Relaxed point defects in V2SiO7 (Pa-3)

Each is one defect in a periodic cell, named by the atoms that it adds and removes. Nearby atoms may have rearranged, and its site needn't be the most stable one. Unless it was free, the lattice is the bulk crystal's, which may come from another functional.

One interstitial Cu atom (CuO56Si8V16, net moment 1 μB), relaxed in r2SCAN with the lattice free:
81
Lattice="8.1516 0.0489 -8.163 0.0552 8.134 8.1691 8.1176 -8.0941 0.015" pbc="T T T"
O 13.646 -4.89 -7.594
O 11.381 -4.477 -6.653
O 8.929 -0.483 -6.676
V 11.173 -5.055 -5.086
V 9.13 -0.955 -5.077
O 8.688 -2.572 -4.912
O 10.721 -0.71 -4.592
Si 12.226 0.049 -4.065
Si 8.17 4.08 -4.05
O 12.193 -4.106 -4.001
Si 4.087 0.015 -4.047
O 8.078 -0.003 -4.03
O 14.816 -3.197 -3.51
O 5.501 0.938 -3.525
O 12.683 -1.464 -3.288
O 7.671 2.622 -3.208
O 4.591 -1.405 -3.107
V 13.202 -3.037 -3.036
V 7.101 1.048 -3.018
O 8.942 -3.584 -2.641
O 3.205 0.58 -2.623
O 11.446 0.58 -2.609
O 9.031 4.613 -2.608
O 13.004 -3.427 -1.405
O 7.203 0.574 -1.398
V 9.044 -3.042 -1.06
V 3.117 1.037 -1.004
V 11.211 1.051 -0.997
V 9.233 5.106 -1.011
O 8.578 -1.423 -0.948
O 3.587 2.65 -0.84
O 11.702 2.665 -0.787
O 8.771 6.711 -0.836
O 9.565 0.865 -0.594
O 10.641 -3.187 -0.484
O 10.836 4.97 -0.515
O 1.554 0.807 -0.434
O 4.209 0.031 -0.053
O 8.022 -3.991 -0.008
Si 0.036 -0.004 -0.03
Si 8.152 0.038 -0.021
Si 4.085 4.094 0.032
O 8.216 4.074 -0.008
Si 12.27 4.098 0.009
O 12.117 0.033 0.059
O 14.868 -0.707 0.393
O 5.576 3.297 0.52
O 6.781 -0.831 0.642
O 7.64 -6.624 0.808
O 4.639 -2.599 0.788
O 12.506 -2.517 0.912
Cu 10.754 -1.617 0.933
O 7.702 1.464 0.915
V 7.099 -5.055 1.048
V 5.138 -1.008 1.017
V 7.179 3.078 1.003
V 13.34 -0.903 1.1
O 9.2 -0.614 1.358
O 3.223 3.509 1.461
O 4.864 -0.528 2.605
O 7.331 3.645 2.572
O 7.31 -4.569 2.653
O 5.018 7.582 2.744
V 9.224 -1.016 3.074
V 3.093 3.076 3.087
O 11.695 1.462 3.213
O 8.645 -2.576 3.296
O 3.644 1.501 3.282
O 9.615 3.238 3.547
O 1.488 3.212 3.582
O 10.786 -0.85 3.672
O 8.189 0.107 3.926
Si 8.162 4.108 4.046
O 4.084 4.165 4.054
O 5.589 0.738 4.619
O 6.717 4.98 4.57
O 7.571 2.658 4.838
V 7.187 1.035 5.043
V 5.127 5.113 5.118
O 7.507 0.584 6.631
O 4.984 4.514 6.688

One interstitial H atom (HO56Si8V16, net moment 1 μB), relaxed in r2SCAN with the lattice free:
81
Lattice="-8.1347 -0.0023 -8.1141 0.0156 8.1485 -8.1274 0.0221 -8.1596 -8.1385" pbc="T T T"
O -7.227 -0.478 -22.888
V -7.06 -1.033 -21.302
O -7.681 -2.585 -21.145
O -7.963 0.057 -20.255
O -4.976 0.629 -19.011
O -7.226 -3.592 -18.875
O -7.34 4.592 -18.809
V -5.081 1.008 -17.355
V -7.056 -3.052 -17.29
V -7.161 5.058 -17.205
O -7.599 -1.462 -17.129
O -4.545 2.578 -17.102
O -7.632 6.664 -17.008
O -5.434 -3.179 -16.846
O -6.658 0.829 -16.785
O -5.585 4.824 -16.666
O -4.034 -0.084 -16.473
Si -4.051 4.05 -16.26
O -8.023 -4.057 -16.225
Si 0.037 -0.002 -16.244
O -1.43 -0.786 -15.675
O -3.465 -2.631 -15.438
V -3.062 -1 -15.315
O -4.945 -4.536 -14.844
O -7.284 -0.564 -14.807
O -4.769 3.442 -14.771
O -3.41 -0.419 -13.782
O -4.567 -6.873 -13.289
V -5.174 -5.058 -13.246
V -7.161 -1.031 -13.189
V -5.055 3.084 -13.152
O -7.573 -2.656 -13.013
O -4.604 1.508 -12.793
O -6.679 3.306 -12.779
O -5.452 7.166 -12.701
O -6.733 -4.978 -12.603
O -5.607 -0.762 -12.618
O -3.973 -4.26 -12.154
Si 0.011 -4.091 -12.196
Si -4.057 -0.05 -12.179
Si -0.02 4.068 -12.175
O -4.099 4.184 -12.164
Si -4.037 8.092 -12.152
O -2.522 0.71 -11.763
O -2.646 -7.248 -11.67
O -1.464 4.977 -11.714
O -1.413 -3.329 -11.588
O -3.522 -1.562 -11.561
O -0.614 2.642 -11.333
V -3.058 -3.158 -11.213
V -0.973 1 -11.189
O -3.541 6.744 -11.16
V -3.037 5.124 -11.133
O -4.71 0.355 -10.576
O -3.333 -3.488 -9.575
O -0.848 0.521 -9.578
O -3.14 4.522 -9.567
V -5.04 0.988 -9.06
O -4.616 2.614 -8.975
O -6.666 0.806 -8.664
Si 0.014 -0.019 -8.142
Si -4.058 4.075 -8.125
O -0.086 4.051 -8.115
O -4.112 0.115 -7.808
O -2.537 -4.879 -7.706
O -1.461 -0.88 -7.633
O -2.661 3.156 -7.562
O -0.451 -6.658 -7.315
O -3.595 -2.623 -7.267
O -0.51 1.422 -7.27
V -0.964 -5.062 -7.143
V -1.049 3.012 -7.088
V -3.024 -1.062 -7.038
H -4.608 0.951 -6.063
O -0.861 -4.579 -5.533
O -0.873 3.538 -5.5
O -3.103 -0.668 -5.396
O -0.133 -0.072 -4.105
O -0.435 2.551 -3.236
V -1.046 0.999 -3.049
O -0.851 0.485 -1.455

One interstitial Cl atom (ClO56Si8V16, net moment 1 μB), relaxed in r2SCAN with the lattice free:
81
Lattice="-8.1781 -8.1743 -0.0214 0.012 8.141 -8.155 8.1442 -8.1406 -0.0117" pbc="T T T"
Si -4.075 4.03 -8.159
O 0.015 -4.209 -8.135
Si 0.057 -0.004 -8.121
Si 4.065 4.039 -8.116
O -4.163 -0.075 -7.972
O -2.633 -5.013 -7.687
O 6.75 -0.912 -7.618
O -0.493 1.557 -7.591
O -1.446 -0.686 -7.505
O -2.603 3.343 -7.494
O 4.461 -2.551 -7.412
O -3.485 -2.701 -7.345
O -0.503 -6.765 -7.246
V 5.101 -0.999 -7.24
V -0.954 3.114 -7.217
V -1.048 -5.168 -7.119
V -3.036 -1.079 -7.088
O -7.217 -0.612 -6.788
O -4.917 -4.629 -6.654
O 3.186 -4.589 -6.729
O 0.762 -0.337 -6.554
O 4.78 -0.364 -5.714
O -0.517 3.387 -5.625
O -0.917 -4.561 -5.547
O -3.2 -0.674 -5.462
V 1.059 -9.216 -5.177
V 2.983 -5.212 -5.165
O 3.495 -6.826 -5.09
O 0.443 -10.769 -4.964
V -5.007 -5.017 -5.013
V 0.948 -0.985 -5.022
O 0.597 -2.642 -4.938
O -4.489 -6.587 -4.72
O 1.372 -5.038 -4.67
O -5.503 -0.994 -4.586
O 2.514 -0.614 -4.564
O -6.559 -4.813 -4.409
O 0.123 -8.081 -4.218
Si 0.007 -4.099 -4.099
O -3.952 -3.93 -4.132
Si -4.092 -0.032 -4.085
Si 4.093 -0.004 -4.115
Si 0.033 4.047 -4.103
O 3.951 -4.322 -4.045
O 6.532 -3.461 -3.942
O -0.144 -0.13 -3.939
O 4.434 -1.676 -3.683
O -2.517 -7.603 -3.596
O 5.473 -7.234 -3.58
O -1.378 -3.174 -3.514
O -0.609 -5.565 -3.261
O -0.448 2.568 -3.264
V 5.051 -3.156 -3.234
V -0.942 -7.216 -3.126
O -3.526 -1.402 -3.102
V -2.983 -3 -3.011
V -1.077 1.021 -3.013
O 3.137 -7.552 -2.728
O 0.551 -11.587 -2.62
O 0.923 -3.637 -2.646
O -4.739 -7.832 -2.522
Cl -1.975 -10.154 -1.588
O -0.645 -7.778 -1.558
O 4.779 -3.773 -1.568
O -3.2 -3.623 -1.459
O 7.236 -7.558 -1.399
V 3.083 -7.14 -1.089
V 1.048 -3.014 -1.077
V 0.944 -11.278 -1.001
V -5.056 -7.224 -0.976
O 0.533 -1.407 -0.969
O -4.458 -5.661 -0.8
O 3.462 -5.525 -0.796
O 2.572 -11.587 -0.706
O -6.702 -7.3 -0.584
O 0.628 -9.688 -0.546
O 1.561 -7.42 -0.46
O 2.605 -3.196 -0.442
O 4.255 -8.125 -0.254
O -0.059 -3.927 -0.08
Si -8.151 -8.178 -0.027

One interstitial Li atom (LiO56Si8V16, net moment 1 μB), relaxed in r2SCAN with the lattice free:
81
Lattice="8.1293 0.0212 -8.1465 0.0506 8.1605 8.176 8.1164 -8.1182 0.0082" pbc="T T T"
O 11.37 -4.568 -6.666
O 9.081 -0.52 -6.74
V 11.205 -5.027 -5.057
V 9.156 -0.947 -5.08
O 11.658 -6.638 -4.878
O 8.622 -2.522 -4.867
O 10.764 -0.805 -4.604
O 9.623 -4.81 -4.54
O 8.149 0.123 -4.154
O 12.239 -4.008 -4.062
O 14.821 -3.11 -3.584
O 5.509 0.815 -3.549
O 7.54 2.673 -3.258
O 12.714 -1.375 -3.203
V 7.105 1.063 -3.081
V 13.232 -2.975 -3.044
O 9.004 4.58 -2.697
O 8.878 -3.503 -2.593
O 3.212 0.505 -2.604
O 11.348 0.614 -2.632
O 7.366 0.538 -1.509
O 13.085 -3.494 -1.448
V 9.149 5.095 -1.091
V 9.135 -3.034 -1
V 3.041 1.058 -1.026
V 11.218 1.092 -1.016
O 8.683 -1.427 -0.792
O 3.643 2.61 -0.839
O 11.66 2.71 -0.837
O 10.754 -3.235 -0.578
O 9.554 -7.17 -0.518
O 9.64 0.871 -0.486
O 10.768 5.035 -0.392
O 8.093 4.096 -0.066
O 8.144 -4.071 0.024
Si 12.224 -4.01 0.013
Si 8.152 0.064 0.001
O 12.302 0.116 -0.034
Si 12.201 4.141 0.027
O 3.891 -0.099 0.056
Li 2.381 -1.396 0.318
O 6.655 -0.801 0.445
O 5.506 -4.883 0.466
O 5.51 3.302 0.598
O 6.76 7.272 0.552
O 12.671 -2.505 0.828
O 7.582 1.477 0.805
O 7.571 -6.698 0.872
O 4.564 -2.579 0.896
V 7.09 -5.079 1.005
V 5.102 -0.985 1.034
V 13.247 -0.939 1.016
V 7.154 3.12 1.009
O 8.944 -0.457 1.487
O 3.203 3.615 1.452
O 7.227 -4.546 2.596
O 4.963 -0.479 2.632
O 13.049 -0.437 2.612
O 7.424 3.613 2.609
V 3.034 3.07 3.036
V 9.145 -0.988 3.066
O 8.678 -2.605 3.169
O 3.568 1.475 3.185
O 1.415 3.168 3.495
O 10.742 -0.775 3.565
Si 8.116 -4.035 4.037
O 8.11 -0.026 4.115
Si 12.207 0.045 4.089
Si 4.087 0.053 4.085
O 4.002 4.077 4.112
Si 8.159 4.12 4.091
O 5.531 0.912 4.608
O 6.651 4.892 4.576
O 7.68 2.623 4.911
O 4.591 6.693 4.894
V 7.135 1.045 5.109
V 5.061 5.089 5.093
O 7.288 0.56 6.721
O 4.907 4.666 6.716
O 0.7 6.782 7.305
Si 8.149 0.036 8.154

One interstitial N atom (NO56Si8V16, net moment 1 μB), relaxed in r2SCAN with the lattice free:
81
Lattice="-8.148 -0.0213 -8.1404 -0.0024 8.1439 -8.1167 8.1498 -0.0278 -8.1422" pbc="T T T"
V 1.122 7.001 -21.426
O 0.185 8.078 -20.406
O 0.876 4.605 -18.927
V 1.044 5.036 -17.3
O 0.511 6.634 -17.106
O 2.66 4.901 -16.817
O 4.261 8.085 -16.405
O 0.086 3.966 -16.348
Si -4.082 4.062 -16.285
Si 0.029 8.094 -16.288
O -1.546 7.372 -15.929
O -2.571 3.295 -15.814
O 6.798 7.175 -15.706
O -3.572 5.546 -15.462
N -0.41 1.394 -15.44
O 4.625 5.479 -15.422
V -3.069 7.141 -15.253
V 5.158 7.07 -15.29
V -1.039 3.151 -15.18
O -7.158 7.514 -14.908
O -4.852 3.533 -14.789
O 3.226 3.509 -14.835
O 0.651 7.465 -14.77
O -1.171 1.414 -14.381
O -0.791 3.978 -13.732
O 4.884 7.636 -13.734
O -3.133 7.603 -13.627
V 3.036 2.957 -13.258
V -4.999 3.096 -13.168
O 3.48 1.33 -13.139
O -7.624 5.461 -13.108
V 0.992 7.193 -13.148
O -4.334 1.569 -12.929
O 1.431 3.183 -12.785
O 2.581 7.604 -12.814
O -6.613 3.183 -12.676
O 0.753 5.587 -12.727
O -5.437 7.151 -12.73
Si -4.014 -0.031 -12.249
O 4.102 3.868 -12.214
Si -8.113 4.029 -12.184
Si 0.032 4.085 -12.185
O -4.022 4.219 -12.217
O -2.468 0.515 -11.661
O 5.491 0.93 -11.708
O 6.682 4.869 -11.712
O -0.658 2.568 -11.642
O -1.374 4.972 -11.582
O 4.443 6.534 -11.544
V -0.886 0.93 -11.308
V 5.063 4.999 -11.256
O -3.46 6.762 -11.267
V -2.992 5.143 -11.142
O 3.184 0.504 -10.789
O -4.759 0.446 -10.727
O 0.847 4.274 -10.636
O -0.581 0.605 -9.687
O -3.186 4.563 -9.572
O 4.856 4.6 -9.632
V -5.076 0.996 -9.172
V 3.127 0.964 -9.162
V 0.995 4.985 -9.123
O 0.514 6.606 -9.124
O -4.607 2.605 -8.994
O 3.586 2.579 -8.947
O -6.712 0.773 -8.813
O 2.588 4.879 -8.607
O 1.603 0.703 -8.502
Si 0.066 8.013 -8.209
Si -4.066 4.056 -8.137
O -4.173 0.032 -8.028
O -0.026 4.099 -8.013
O -2.619 3.183 -7.583
O -0.466 1.432 -7.339
V -1.02 2.998 -7.075
O -0.811 3.433 -5.459
Si -4.053 -0.011 -4.079
O -0.079 0.048 -4.065
O -0.467 2.625 -3.126
V -1.061 1.051 -3.02
O -0.913 0.458 -1.443
